Relaxed structures from a DFT study of these cases:
- bis(tert-butylimido)bis(dimethylamido)molybdenum adsorbed on a full inhibitor layer of aniline (bound by aniline → C6H6N* + ½ H2; 2.0 per nm²) on bare W(110)
- the reaction [C6H5N]H* + Mo(NtBu)2(NMe2)2 → [C6H5N]Mo(NtBu)2(NMe2)* + HNMe2 (Mo(NtBu)2(NMe2)2 = bis(tert-butylimido)bis(dimethylamido)molybdenum) at a full inhibitor layer of aniline (bound by aniline → C6H6N* + ½ H2; 2.0 per nm²) on bare W(110)
- the reaction Mo(NtBu)2(NMe2)2 → Mo(NtBu)2(NMe2)* + NMe2* (Mo(NtBu)2(NMe2)2 = bis(tert-butylimido)bis(dimethylamido)molybdenum) at a full inhibitor layer of aniline (bound by aniline → C6H6N* + ½ H2; 2.0 per nm²) on bare W(110)
- the reaction Mo(NtBu)2(NMe2)2 → Mo(NtBu)(NMe2)2* + NtBu* (Mo(NtBu)2(NMe2)2 = bis(tert-butylimido)bis(dimethylamido)molybdenum) at a full inhibitor layer of aniline (bound by aniline → C6H6N* + ½ H2; 2.0 per nm²) on bare W(110)
- bis(tert-butylimido)bis(dimethylamido)molybdenum adsorbed on a full inhibitor layer of aniline (bound by aniline → C6H6N* + ½ H2; 2.0 per nm²), less one molecule per cell, on bare W(110)
- the reaction Mo(NtBu)2(NMe2)2 → Mo(NtBu)2(NMe2)* + NMe2* (Mo(NtBu)2(NMe2)2 = bis(tert-butylimido)bis(dimethylamido)molybdenum) at a full inhibitor layer of aniline (bound by aniline → C6H6N* + ½ H2; 2.0 per nm²), less one molecule per cell, on bare W(110)

They can include metastable forms and reference structures, such as a clean host or a free molecule. Learned potentials proposed many of the starting structures, and made any amorphous part.

A slab (C30H48MoN7W84), relaxed in r2SCAN+rVV10 with the first 42 atoms held:
170
Lattice="12.9382 0 0 -5.9863 11.47 0 0 0 30" pbc="T T F"
W 3.862 0.273 6
W 11.586 0.819 6
W 6.373 1.365 6
W 1.159 1.912 6
W 8.883 2.458 6
W 3.669 3.004 6
W -1.545 3.55 6
W 6.179 4.096 6
W 0.965 4.643 6
W 8.69 5.189 6
W 3.476 5.735 6
W -1.738 6.281 6
W 5.986 6.827 6
W 0.772 7.374 6
W 8.497 7.92 6
W 3.283 8.466 6
W -1.931 9.012 6
W 5.793 9.558 6
W 0.579 10.104 6
W -4.635 10.651 6
W 3.09 11.197 6
W 0 0 8.235
W 7.724 0.546 8.235
W 2.51 1.092 8.235
W 10.235 1.639 8.235
W 5.021 2.185 8.235
W -0.193 2.731 8.235
W 7.531 3.277 8.235
W 2.317 3.823 8.235
W 10.042 4.37 8.235
W 4.828 4.916 8.235
W -0.386 5.462 8.235
W 7.338 6.008 8.235
W 2.124 6.554 8.235
W -3.09 7.101 8.235
W 4.635 7.647 8.235
W -0.579 8.193 8.235
W 7.145 8.739 8.235
W 1.931 9.285 8.235
W -3.283 9.832 8.235
W 4.441 10.378 8.235
W -0.772 10.924 8.235
W 6.377 1.341 10.447
W 8.868 2.474 10.44
W -1.716 6.274 10.449
W 3.852 0.262 10.5
W 11.59 0.832 10.477
W 1.175 1.907 10.504
W 3.689 3.008 10.507
W -1.563 3.547 10.475
W 6.182 4.082 10.465
W 0.943 4.629 10.454
W 8.692 5.215 10.457
W 3.477 5.723 10.481
W 5.965 6.816 10.487
W 0.775 7.377 10.453
W 8.482 7.947 10.452
W 3.298 8.486 10.472
W -1.953 8.993 10.482
W 5.793 9.583 10.496
W 0.573 10.087 10.466
W -4.637 10.665 10.477
W 3.1 11.208 10.476
W 7.507 3.272 12.531
W 7.692 0.524 12.609
W -0.43 5.452 12.638
W 2.143 6.58 12.578
W -3.1 7.005 12.624
W 7.15 8.723 12.595
W 1.982 9.283 12.624
W -0.726 10.866 12.597
W 0.021 0.022 12.748
W 2.561 1.049 12.71
W 10.163 1.655 12.687
W 5.035 2.141 12.684
W -0.186 2.754 12.748
W 2.237 3.923 12.713
W 10.08 4.373 12.697
W 7.37 5.973 12.651
W 4.674 7.645 12.663
W -0.501 8.151 12.67
W 4.459 10.382 12.711
W 4.964 4.895 12.819
W -3.273 9.862 12.794
N 3.769 1.837 14.407
N 9.965 3.09 14.437
N -0.549 6.887 14.408
C 8.664 7.15 14.546
C 3.785 3.25 14.645
C 2.617 5.425 14.575
C 3.995 6.05 14.581
C -1.827 7.475 14.623
C -4.409 8.635 14.575
C 10.957 2.124 14.711
C 10.476 0.748 14.798
C 2.527 3.962 14.823
C -2.955 6.587 14.776
C 5.499 11.157 14.754
C 0.347 1.41 14.865
C -0.587 2.521 14.897
H 9.093 2.876 14.915
H 7.818 6.558 14.932
H 4.036 7.121 14.866
C -1.964 8.915 14.876
H 7.552 8.981 14.941
C 12.876 0.036 14.951
C 5.04 3.868 14.997
C -3.282 9.462 14.993
C 5.122 5.273 15.069
H 1.852 5.976 15.133
H 0.157 7.148 15.09
H 4.156 1.275 15.16
H 1.356 1.609 15.204
H -2.807 5.607 15.216
H 1.72 9.219 15.244
H 5.205 10.182 15.151
H 5.873 3.247 15.311
H -1.137 9.447 15.338
H 7.306 0.085 15.448
H 9.569 0.552 15.361
H -0.376 3.376 15.534
H 5.975 5.761 15.517
H -5.39 10.818 15.461
H 1.822 3.596 15.565
H -3.434 10.347 15.598
C 1.708 9.104 16.348
H 5.777 8.207 16.352
H 2.397 8.302 16.616
H 0.686 8.799 16.629
C 1.291 11.461 16.55
H 0.229 11.339 16.824
H 7.64 0.919 16.996
N 2.09 10.34 16.989
H 10.317 2.625 17.197
H 12.09 0.812 17.269
H 7.217 7.737 17.28
C 6.338 8.387 17.275
H 6.671 9.427 17.276
H 4.327 6.513 17.559
C 12.235 1.03 18.327
C 10.451 2.795 18.266
H 0.069 1.798 18.422
H -1.749 3.59 18.399
H 5.762 5.963 18.438
C 4.932 6.674 18.454
C 5.454 8.116 18.496
N 4.324 9.004 18.472
Mo 3.219 10.363 18.606
H 9.502 3.124 18.692
H 12.578 0.121 18.824
N 9.904 0.499 18.771
C 10.921 1.505 18.95
H 4.316 6.468 19.331
H 7.1 7.658 19.838
C 6.253 8.347 19.783
H 6.631 9.37 19.815
H 2.178 7.98 20.019
N 2.137 10.068 20.218
C 11.103 1.743 20.454
H -1.074 2.508 20.627
H 7.928 0.616 20.74
H 5.616 8.189 20.655
H 0.694 8.622 20.746
C 1.784 8.743 20.689
H 11.414 0.82 20.945
H 10.168 2.077 20.905
C 1.638 11.104 21.098
H 0.541 11.078 21.156
H 2.188 8.563 21.697
H 2.023 10.969 22.12

A slab (C30H48MoN7W84), relaxed in r2SCAN+rVV10 with the first 42 atoms held:
170
Lattice="12.9382 0 0 -5.9863 11.47 0 0 0 30" pbc="T T F"
W 3.862 0.273 6
W 11.586 0.819 6
W 6.373 1.365 6
W 1.159 1.912 6
W 8.883 2.458 6
W 3.669 3.004 6
W -1.545 3.55 6
W 6.179 4.096 6
W 0.965 4.643 6
W 8.69 5.189 6
W 3.476 5.735 6
W -1.738 6.281 6
W 5.986 6.827 6
W 0.772 7.374 6
W 8.497 7.92 6
W 3.283 8.466 6
W -1.931 9.012 6
W 5.793 9.558 6
W 0.579 10.104 6
W -4.635 10.651 6
W 3.09 11.197 6
W 0 0 8.235
W 7.724 0.546 8.235
W 2.51 1.092 8.235
W 10.235 1.639 8.235
W 5.021 2.185 8.235
W -0.193 2.731 8.235
W 7.531 3.277 8.235
W 2.317 3.823 8.235
W 10.042 4.37 8.235
W 4.828 4.916 8.235
W -0.386 5.462 8.235
W 7.338 6.008 8.235
W 2.124 6.554 8.235
W -3.09 7.101 8.235
W 4.635 7.647 8.235
W -0.579 8.193 8.235
W 7.145 8.739 8.235
W 1.931 9.285 8.235
W -3.283 9.832 8.235
W 4.441 10.378 8.235
W -0.772 10.924 8.235
W 6.377 1.341 10.447
W 8.869 2.476 10.44
W -1.714 6.274 10.45
W 3.85 0.261 10.499
W 11.59 0.833 10.476
W 1.174 1.907 10.502
W 3.689 3.008 10.507
W -1.563 3.547 10.476
W 6.182 4.082 10.465
W 0.944 4.63 10.454
W 8.692 5.215 10.457
W 3.477 5.724 10.481
W 5.965 6.816 10.485
W 0.775 7.378 10.458
W 8.481 7.947 10.451
W 3.297 8.484 10.47
W -1.952 8.994 10.486
W 5.794 9.582 10.496
W 0.573 10.087 10.465
W -4.636 10.664 10.479
W 3.1 11.209 10.475
W 7.507 3.271 12.53
W 7.694 0.524 12.606
W -0.43 5.451 12.639
W 7.369 5.972 12.648
W 2.143 6.584 12.585
W -3.096 7.007 12.616
W 7.152 8.722 12.597
W 1.981 9.284 12.62
W -0.724 10.867 12.594
W 2.559 1.046 12.71
W 10.161 1.654 12.69
W 5.033 2.143 12.682
W -0.184 2.752 12.746
W 2.235 3.922 12.712
W 10.08 4.373 12.702
W 4.675 7.643 12.661
W -0.498 8.15 12.684
W 4.458 10.375 12.699
W 0.019 0.022 12.751
W 4.962 4.895 12.819
W -3.272 9.862 12.804
N 3.767 1.831 14.405
N 9.951 3.086 14.442
N -0.559 6.876 14.416
C 8.653 7.146 14.531
C 3.78 3.244 14.643
C 2.606 5.416 14.577
C 3.981 6.046 14.588
C -1.838 7.462 14.624
C -4.423 8.63 14.59
C 10.937 2.121 14.73
C 5.475 11.157 14.742
C 10.454 0.751 14.808
C 2.521 3.953 14.823
C -2.97 6.574 14.761
C 12.856 0.028 14.947
C 0.327 1.403 14.865
C -0.605 2.515 14.893
H 9.077 2.863 14.913
H 7.807 6.547 14.908
H 4.02 7.113 14.88
C -1.975 8.897 14.892
C 5.034 3.865 14.993
H 7.541 8.971 14.974
C -3.289 9.449 15.008
C 5.109 5.27 15.071
H 1.839 5.964 15.134
H 0.145 7.143 15.099
H 5.182 10.17 15.111
H 4.149 1.268 15.16
H 1.336 1.601 15.208
H -2.828 5.596 15.206
H 5.869 3.248 15.308
H -1.143 9.426 15.35
H 9.534 0.561 15.354
H 6.544 0.528 15.462
H -0.384 3.378 15.516
H 5.96 5.761 15.52
H 2.062 10.087 15.535
H -5.419 10.813 15.472
H 1.818 3.584 15.565
H -3.438 10.337 15.61
H 8.052 4.267 16.271
C 6.475 0.49 16.566
C 1.984 10.078 16.638
H -0.394 11.349 16.82
H 6.304 1.502 16.938
H 10.5 3.748 16.906
H 1.184 9.366 16.899
H 2.922 9.709 17.051
N 1.692 11.403 17.143
H 12.081 1.15 17.3
C 7.887 4.655 17.28
H 8.046 5.737 17.256
H 5.756 10.049 17.262
H 6.85 4.458 17.561
H -2.444 5.304 17.76
C 10.296 4.233 17.861
C 12.378 1.028 18.341
N 8.552 2.588 18.341
C 8.844 3.996 18.283
C 5.982 10.017 18.328
H 0.515 0.829 18.378
H 7.049 9.814 18.452
Mo 8.61 0.848 18.62
H -1.963 3.822 18.608
N 10.182 0.088 18.808
H 5.416 9.2 18.78
H -0.76 1.962 18.868
C 5.609 11.353 18.986
C 8.607 4.594 19.677
H 8.835 5.663 19.675
H 7.568 4.461 19.981
H 6.421 2.232 20.124
N 7.668 0.557 20.321
H 9.247 4.099 20.41
C 5.906 11.292 20.489
H 6.974 11.141 20.658
C 6.626 1.427 20.828
H 2.753 10.302 20.841
H 11.589 0.754 20.97
H 5.695 0.868 20.994
H 5.361 10.469 20.955
C 1.967 10.942 21.237
H 1.072 10.326 21.407
H 6.919 1.871 21.791
H 2.289 11.328 22.215

A slab (C30H48MoN7W84), relaxed in r2SCAN+rVV10 with the first 42 atoms held:
170
Lattice="12.9382 0 0 -5.9863 11.47 0 0 0 30" pbc="T T F"
W 3.862 0.273 6
W 11.586 0.819 6
W 6.373 1.365 6
W 1.159 1.912 6
W 8.883 2.458 6
W 3.669 3.004 6
W -1.545 3.55 6
W 6.179 4.096 6
W 0.965 4.643 6
W 8.69 5.189 6
W 3.476 5.735 6
W -1.738 6.281 6
W 5.986 6.827 6
W 0.772 7.374 6
W 8.497 7.92 6
W 3.283 8.466 6
W -1.931 9.012 6
W 5.793 9.558 6
W 0.579 10.104 6
W -4.635 10.651 6
W 3.09 11.197 6
W 0 0 8.235
W 7.724 0.546 8.235
W 2.51 1.092 8.235
W 10.235 1.639 8.235
W 5.021 2.185 8.235
W -0.193 2.731 8.235
W 7.531 3.277 8.235
W 2.317 3.823 8.235
W 10.042 4.37 8.235
W 4.828 4.916 8.235
W -0.386 5.462 8.235
W 7.338 6.008 8.235
W 2.124 6.554 8.235
W -3.09 7.101 8.235
W 4.635 7.647 8.235
W -0.579 8.193 8.235
W 7.145 8.739 8.235
W 1.931 9.285 8.235
W -3.283 9.832 8.235
W 4.441 10.378 8.235
W -0.772 10.924 8.235
W 6.187 4.078 10.434
W 0.943 4.634 10.443
W 8.693 5.209 10.449
W -1.709 6.276 10.445
W 8.482 7.947 10.441
W 3.848 0.261 10.488
W 11.584 0.828 10.478
W 6.372 1.334 10.468
W 1.169 1.903 10.49
W 8.858 2.444 10.451
W 3.688 3.003 10.501
W -1.566 3.541 10.47
W 3.469 5.732 10.467
W 5.967 6.819 10.469
W 0.784 7.399 10.471
W 3.3 8.487 10.486
W -1.942 8.999 10.487
W 5.791 9.578 10.495
W 0.598 10.111 10.494
W -4.636 10.66 10.469
W 3.102 11.189 10.496
W 7.516 3.31 12.488
W -0.421 5.446 12.629
W 7.371 5.981 12.639
W 2.138 6.611 12.585
W -3.097 7.002 12.599
W 7.157 8.71 12.591
W -0.77 10.846 12.578
W 0.03 0.007 12.731
W 2.53 1.047 12.694
W 10.153 1.654 12.679
W 4.961 2.181 12.685
W -0.17 2.756 12.73
W 2.236 3.918 12.688
W 10.094 4.375 12.692
W 4.967 4.903 12.714
W 4.68 7.642 12.657
W -0.5 8.151 12.699
W 4.463 10.371 12.718
W 1.987 9.301 12.795
W -3.293 9.851 12.792
W 7.647 0.552 12.852
N 3.645 1.798 14.399
N 10.065 3.103 14.408
N -0.557 6.818 14.393
C 2.648 5.424 14.524
C 4.043 5.997 14.462
C 8.647 7.125 14.512
C 3.678 3.201 14.64
C -1.84 7.391 14.594
C -4.412 8.612 14.593
C 10.553 0.767 14.73
C 11.059 2.138 14.655
C -2.982 6.518 14.726
H -0.789 11.229 14.72
C 5.569 11.173 14.686
N 6.958 0.952 14.784
C 4.985 3.769 14.833
C 2.485 3.986 14.818
H 4.113 7.056 14.775
C -1.954 8.822 14.842
C -0.001 0.036 14.944
C 0.417 1.403 14.876
C -0.499 2.524 14.888
H 9.236 2.926 14.95
C 5.156 5.177 14.915
H 7.798 6.534 14.896
H 1.91 6.046 15.047
H 7.575 8.96 15.015
C -3.252 9.414 14.98
H 5.256 10.19 15.043
H 0.134 7.132 15.078
H 4.012 1.23 15.156
H 1.429 1.591 15.21
H 5.768 3.115 15.168
H -2.858 5.541 15.18
H 9.669 0.552 15.316
H 7.64 2.888 15.266
H -1.094 9.303 15.284
C 6.013 0.072 15.412
H 6.022 5.603 15.399
H -5.332 10.799 15.431
H -0.3 3.389 15.514
H 1.707 3.658 15.498
H -3.367 10.286 15.614
C 7.477 1.905 15.737
H 0.46 10.609 15.793
H 5.787 7.688 16.021
Mo 2.427 9.109 16.103
H 8.406 1.577 16.214
H 5.5 0.558 16.259
H 6.763 2.084 16.552
N 3.794 7.824 16.728
H 5.339 9.253 16.705
C 5.2 8.178 16.812
N 0.982 8.395 16.834
H -1.387 6.967 16.91
N 2.994 10.542 16.969
H 4.179 5.782 17.085
H 2.501 6.279 17.321
H -1.553 9.424 17.293
H 11.237 0.481 17.374
H 9.956 1.694 17.408
C 3.534 6.59 17.447
H -0.02 6.036 17.544
C -0.696 6.871 17.745
H 5.619 7.873 17.78
C 10.388 0.853 17.95
C 0.097 8.166 17.969
C -0.872 9.343 18.139
H 7.585 0.977 18.249
H -0.322 10.28 18.24
C 3.383 11.202 18.209
H 3.744 6.724 18.52
H -1.276 6.634 18.64
H 5.066 9.953 18.807
C 8.136 0.312 18.911
H 10.757 1.228 18.908
H -1.472 9.195 19.041
H 1.592 7.172 19.202
H 3.491 9.262 19.207
C 4.06 10.188 19.151
H 1.478 10.986 19.232
C 0.91 8.019 19.261
H 1.491 8.918 19.454
H 8.441 0.878 19.794
H 0.234 7.857 20.104
H 4.139 10.618 20.153

A slab (C30H48MoN7W84), relaxed in r2SCAN+rVV10 with the first 42 atoms held:
170
Lattice="12.9382 0 0 -5.9863 11.47 0 0 0 30" pbc="T T F"
W 3.862 0.273 6
W 11.586 0.819 6
W 6.373 1.365 6
W 1.159 1.912 6
W 8.883 2.458 6
W 3.669 3.004 6
W -1.545 3.55 6
W 6.179 4.096 6
W 0.965 4.643 6
W 8.69 5.189 6
W 3.476 5.735 6
W -1.738 6.281 6
W 5.986 6.827 6
W 0.772 7.374 6
W 8.497 7.92 6
W 3.283 8.466 6
W -1.931 9.012 6
W 5.793 9.558 6
W 0.579 10.104 6
W -4.635 10.651 6
W 3.09 11.197 6
W 0 0 8.235
W 7.724 0.546 8.235
W 2.51 1.092 8.235
W 10.235 1.639 8.235
W 5.021 2.185 8.235
W -0.193 2.731 8.235
W 7.531 3.277 8.235
W 2.317 3.823 8.235
W 10.042 4.37 8.235
W 4.828 4.916 8.235
W -0.386 5.462 8.235
W 7.338 6.008 8.235
W 2.124 6.554 8.235
W -3.09 7.101 8.235
W 4.635 7.647 8.235
W -0.579 8.193 8.235
W 7.145 8.739 8.235
W 1.931 9.285 8.235
W -3.283 9.832 8.235
W 4.441 10.378 8.235
W -0.772 10.924 8.235
W 8.868 2.454 10.434
W 0.942 4.635 10.444
W -1.714 6.276 10.444
W 8.477 7.949 10.441
W 3.855 0.28 10.506
W 11.588 0.828 10.479
W 6.376 1.336 10.476
W 1.173 1.905 10.493
W 3.683 3.008 10.501
W -1.563 3.542 10.47
W 6.179 4.067 10.451
W 8.689 5.209 10.451
W 3.471 5.727 10.472
W 5.964 6.813 10.471
W 0.782 7.398 10.467
W 3.298 8.486 10.481
W -1.946 9.002 10.486
W 5.79 9.577 10.492
W 0.587 10.098 10.478
W -4.635 10.663 10.468
W 3.103 11.186 10.485
W 7.562 3.337 12.489
W -0.423 5.44 12.621
W 7.365 5.986 12.644
W 2.129 6.619 12.581
W -3.105 7.003 12.593
W 4.669 7.639 12.649
W 7.143 8.71 12.59
W -0.782 10.809 12.578
W 0.035 0.003 12.729
W 7.633 0.542 12.713
W 2.543 1.056 12.695
W 10.146 1.661 12.67
W -0.171 2.754 12.73
W 2.233 3.921 12.682
W 10.098 4.379 12.704
W 4.967 4.872 12.746
W -0.506 8.143 12.696
W 4.453 10.382 12.719
W 5.056 2.13 12.833
W 1.974 9.302 12.802
W -3.303 9.854 12.792
N 3.575 1.849 14.426
N 10.07 3.084 14.412
C 3.989 6.041 14.436
N -0.56 6.803 14.385
N 6.519 1.191 14.496
C 2.59 5.473 14.516
C 8.645 7.105 14.505
C 11.069 2.119 14.638
C -1.844 7.372 14.585
C -4.414 8.591 14.588
C 10.565 0.744 14.706
C 3.599 3.253 14.692
C -2.984 6.494 14.714
H 4.065 7.107 14.742
C 5.585 11.153 14.682
C 2.411 4.041 14.823
C -1.957 8.8 14.841
H -0.923 11.119 14.763
C 0.01 0.026 14.949
C 0.422 1.393 14.89
C -0.497 2.509 14.888
C 4.896 3.825 14.896
C 5.088 5.229 14.933
H 7.79 6.514 14.88
H 9.254 2.908 14.976
H 7.561 2.981 14.96
H 1.854 6.106 15.028
H 7.567 8.937 15.002
C -3.256 9.393 14.978
H 5.274 10.169 15.035
H 0.124 7.125 15.074
H 3.866 1.274 15.208
H 1.429 1.588 15.231
H -2.858 5.517 15.169
C 5.833 0.208 15.325
H 9.686 0.532 15.301
H 5.651 3.193 15.307
H -1.099 9.269 15.301
C 7.3 2.014 15.421
H 5.941 5.662 15.436
H -5.315 10.787 15.423
H -0.314 3.374 15.519
H 1.602 3.722 15.467
H -3.372 10.256 15.625
H 8.194 1.483 15.751
H 0.535 10.959 15.773
Mo 2.313 9.153 16.016
H 5.717 7.776 16.108
H 5.296 0.692 16.161
H 6.736 2.256 16.335
N 3.686 7.898 16.707
H 5.21 9.35 16.734
N 0.872 8.437 16.761
N 2.837 10.631 16.841
H -1.323 6.773 16.871
C 5.08 8.276 16.855
H 4.085 5.855 17.052
H 9.588 1.852 17.249
H 2.4 6.335 17.274
H -1.817 9.158 17.273
H 10.965 0.748 17.352
C 3.429 6.656 17.412
H 0.108 6.002 17.573
C -0.646 6.778 17.723
C 10.048 1.067 17.85
H 5.451 7.998 17.851
C 0.016 8.151 17.908
H 7.269 1.041 17.991
H -0.631 10.223 18.046
C -1.072 9.226 18.062
C 3.116 11.347 18.078
H 3.629 6.781 18.487
H -1.224 6.526 18.616
C 7.794 0.392 18.691
H 10.312 1.5 18.818
H 4.843 10.22 18.771
H 1.149 11.035 18.948
H -1.582 9.091 19.019
H 1.634 7.379 19.147
H 3.299 9.445 19.134
C 3.813 10.403 19.075
C 0.838 8.118 19.204
H 1.28 9.09 19.407
H 8.003 0.963 19.598
H 0.187 7.857 20.041
H 3.829 10.86 20.067

A slab (C30H48MoN7W84), relaxed in r2SCAN+rVV10 with the first 42 atoms held:
170
Lattice="12.9382 0 0 -5.9863 11.47 0 0 0 30" pbc="T T F"
W 3.862 0.273 6
W 11.586 0.819 6
W 6.373 1.365 6
W 1.159 1.912 6
W 8.883 2.458 6
W 3.669 3.004 6
W -1.545 3.55 6
W 6.179 4.096 6
W 0.965 4.643 6
W 8.69 5.189 6
W 3.476 5.735 6
W -1.738 6.281 6
W 5.986 6.827 6
W 0.772 7.374 6
W 8.497 7.92 6
W 3.283 8.466 6
W -1.931 9.012 6
W 5.793 9.558 6
W 0.579 10.104 6
W -4.635 10.651 6
W 3.09 11.197 6
W 0 0 8.235
W 7.724 0.546 8.235
W 2.51 1.092 8.235
W 10.235 1.639 8.235
W 5.021 2.185 8.235
W -0.193 2.731 8.235
W 7.531 3.277 8.235
W 2.317 3.823 8.235
W 10.042 4.37 8.235
W 4.828 4.916 8.235
W -0.386 5.462 8.235
W 7.338 6.008 8.235
W 2.124 6.554 8.235
W -3.09 7.101 8.235
W 4.635 7.647 8.235
W -0.579 8.193 8.235
W 7.145 8.739 8.235
W 1.931 9.285 8.235
W -3.283 9.832 8.235
W 4.441 10.378 8.235
W -0.772 10.924 8.235
W 8.87 2.472 10.44
W 0.949 4.627 10.444
W 8.691 5.213 10.444
W -1.714 6.27 10.439
W 8.478 7.949 10.443
W 3.842 0.258 10.495
W 11.593 0.831 10.476
W 6.368 1.332 10.451
W 1.176 1.907 10.502
W 3.687 3.009 10.496
W -1.563 3.541 10.47
W 6.176 4.087 10.459
W 3.482 5.723 10.49
W 5.962 6.813 10.479
W 0.782 7.388 10.458
W 3.296 8.477 10.464
W -1.949 9.004 10.493
W 5.789 9.581 10.489
W 0.574 10.093 10.507
W -4.636 10.666 10.474
W 3.095 11.201 10.498
W 7.486 3.276 12.515
W 5.034 2.148 12.632
W -0.426 5.423 12.619
W 7.362 5.973 12.63
W 2.118 6.6 12.579
W -3.097 6.992 12.594
W 7.146 8.713 12.584
W 0.046 0.021 12.738
W 7.702 0.571 12.658
W 2.585 1.05 12.708
W 10.177 1.638 12.705
W -0.173 2.749 12.742
W 2.252 3.918 12.707
W 10.07 4.356 12.698
W 4.658 7.646 12.663
W -0.528 8.073 12.671
W 1.959 9.307 12.718
W 4.487 10.356 12.68
W -0.703 10.843 12.707
W 4.939 4.918 12.81
W -3.252 9.855 12.808
N 0.922 10.672 14.08
N 3.833 1.9 14.386
N 10.054 3.089 14.438
N -0.609 6.783 14.401
C 3.956 6.125 14.518
C 8.599 7.1 14.471
C 3.84 3.318 14.618
C 2.584 5.459 14.553
C -1.899 7.343 14.61
C -4.477 8.586 14.577
C 11.077 2.146 14.685
C -3.041 6.48 14.726
C 5.603 11.174 14.723
C 10.588 0.774 14.782
C 2.559 3.992 14.808
H 7.733 6.49 14.808
H 3.933 7.199 14.803
C -2.033 8.775 14.806
C 0.446 1.416 14.856
C -0.474 2.542 14.892
C 0.034 0.046 14.951
H 9.215 2.889 14.97
H 6.014 3.411 15.013
H 7.505 8.924 15.004
C -3.317 9.378 14.978
H 8.024 1.338 15.082
C 5.078 3.952 15.09
H 1.816 5.973 15.143
H 0.086 7.045 15.096
H 5.309 10.191 15.095
H 4.194 1.338 15.153
H 1.467 1.611 15.166
H 10.001 5.491 15.159
H -1.17 9.291 15.174
C 5 5.405 15.3
H 9.735 0.609 15.426
H 5.967 5.919 15.391
H -5.286 10.816 15.429
H -0.257 3.401 15.522
H 1.861 3.608 15.546
H 3.158 10.148 15.473
H -3.416 10.237 15.63
C 1.106 10.884 15.562
C 7.362 0.897 15.833
H 6.431 1.466 15.799
H 7.663 4.141 15.935
H 1.975 8.944 15.944
C 2.25 9.999 16.056
H -1.022 11.002 16.079
H 5.66 8.179 16.259
C -0.094 10.574 16.471
H -0.232 9.509 16.659
H 7.797 1.027 16.827
C 7.863 3.967 16.998
H 8.503 3.077 17.081
H 2.46 10.195 17.112
C 5.369 8.548 17.247
Mo 4.968 4.769 17.325
H 7.665 7.075 17.277
H 4.283 8.642 17.264
H 2.369 2.158 17.36
H 8.456 4.819 17.366
H 5.811 9.538 17.388
H 0.095 11.039 17.442
H 4.14 2.081 17.468
N 6.637 3.797 17.753
C 3.243 2.51 17.926
N 3.318 3.957 17.919
H 1.266 4.371 18.024
N 5.195 6.307 18.137
C 7.362 7.427 18.266
C 5.838 7.583 18.339
H 7.853 8.387 18.446
C 2.196 4.603 18.561
H 2.337 5.682 18.561
H 3.165 2.119 18.95
H 7.711 6.711 19.012
C 6.927 3.564 19.155
H 7.483 2.624 19.283
H 2.077 4.26 19.599
H 7.534 4.373 19.592
H 6.001 3.487 19.728
C 5.427 8.109 19.718
H 4.342 8.216 19.774
H 5.884 9.084 19.905
H 5.746 7.416 20.498
